Relaxed point defects in Cd4BeTe5 (I-4)

Each is one defect in a periodic cell, named by the atoms that it adds and removes. Nearby atoms may have rearranged, and its site needn't be the most stable one. Unless it was free, the lattice is the bulk crystal's, which may come from another functional.

Cu in place of one Cd atom (Be10Cd39CuTe50, atomic moments summing to 0.7 μB), relaxed in r2SCAN+rVV10:
100
Lattice="-9.9766 9.9766 6.3624 4.9883 14.965 3.1812 -9.9766 0 -12.7248" pbc="T T T"
Be -9.988 0.036 -12.707
Te -9.871 4.81 -11.034
Cu -8.939 2.905 -9.562
Cd -10.93 6.975 -9.569
Cd -7.074 8.945 -9.55
Te -6.981 4.044 -8.265
Te -13.121 5.839 -8.161
Te -6.826 14.097 -8.146
Te -4.99 9.967 -7.963
Te -15.004 9.987 -7.922
Te -9.09 8.123 -7.76
Te -10.852 11.79 -7.766
Cd -6.053 2.119 -6.427
Cd -7.868 5.946 -6.396
Cd -13.936 7.884 -6.383
Cd -3.969 7.885 -6.374
Be -9.969 9.96 -6.371
Cd -6.004 12.057 -6.376
Cd -12.045 13.944 -6.357
Cd -16.067 12.063 -6.321
Cd -7.811 16.028 -6.325
Te -11.794 9.086 -4.972
Te -8.143 10.84 -4.976
Te -11.811 19.076 -4.965
Te -18.26 11.003 -4.874
Te -9.973 4.969 -4.791
Te -9.944 14.982 -4.785
Te -5.659 16.823 -4.705
Te -4.142 3.157 -4.613
Te -5.858 6.789 -4.592
Te -14.106 13.133 -4.587
Te -4.104 13.131 -4.594
Te -15.859 16.787 -4.601
Cd -7.004 18.856 -3.256
Cd -2.923 1.025 -3.203
Be -4.975 4.974 -3.18
Cd -10.993 7.045 -3.191
Cd -7.067 8.932 -3.204
Cd -12.882 10.989 -3.189
Cd -2.9 10.986 -3.201
Cd -8.942 12.884 -3.199
Be -15.048 14.939 -3.195
Be -4.968 14.986 -3.224
Cd -11.036 17.022 -3.182
Cd -12.892 20.978 -3.185
Te -6.808 4.112 -1.783
Te -3.141 5.847 -1.772
Te -6.803 14.12 -1.818
Te -13.199 15.807 -1.794
Te -3.151 15.828 -1.794
Te -14.972 9.976 -1.605
Te -4.989 9.966 -1.613
Te -9.095 18.135 -1.454
Te -0.889 1.833 -1.424
Te -9.101 8.143 -1.412
Te -10.84 11.798 -1.417
Te -0.87 11.777 -1.406
Te -10.865 21.812 -1.404
Cd -2.017 3.98 0.039
Cd -7.898 6.007 0.002
Cd -3.966 7.894 -0.011
Be -9.972 9.972 -0.014
Be -0.001 9.955 0.005
Cd -6.009 12.069 -0.042
Cd -12.069 13.932 -0.019
Cd -2.075 13.931 -0.015
Cd -7.897 15.998 -0.018
Cd -3.957 17.864 -0.013
Be -9.972 19.959 -0.026
Cd -12.098 23.999 -0.04
Te -1.807 9.048 1.419
Te -11.797 9.102 1.388
Te 1.832 10.845 1.388
Te -8.146 10.855 1.375
Te -11.792 19.067 1.374
Te -8.152 20.811 1.396
Te -9.983 14.963 1.559
Te -0.003 14.959 1.577
Te -5.861 6.815 1.782
Te -4.112 13.116 1.771
Te -5.857 16.782 1.776
Cd -7.077 8.962 3.17
Cd -2.921 10.969 3.193
Cd -8.96 12.887 3.159
Cd 1.021 12.879 3.169
Be -4.985 14.949 3.175
Cd -10.997 17.038 3.164
Cd -1.012 17.042 3.179
Cd -7.075 18.914 3.192
Cd -8.956 22.858 3.172
Te -6.824 14.087 4.573
Te -3.16 15.832 4.577
Te -4.996 19.961 4.772
Te -9.113 18.103 4.968
Te 0.891 18.127 4.962
Cd -7.949 15.952 6.382
Cd -3.978 17.87 6.353
Be 0 19.944 6.36
Cd -5.997 22.052 6.374
Te -4.106 23.147 8.165
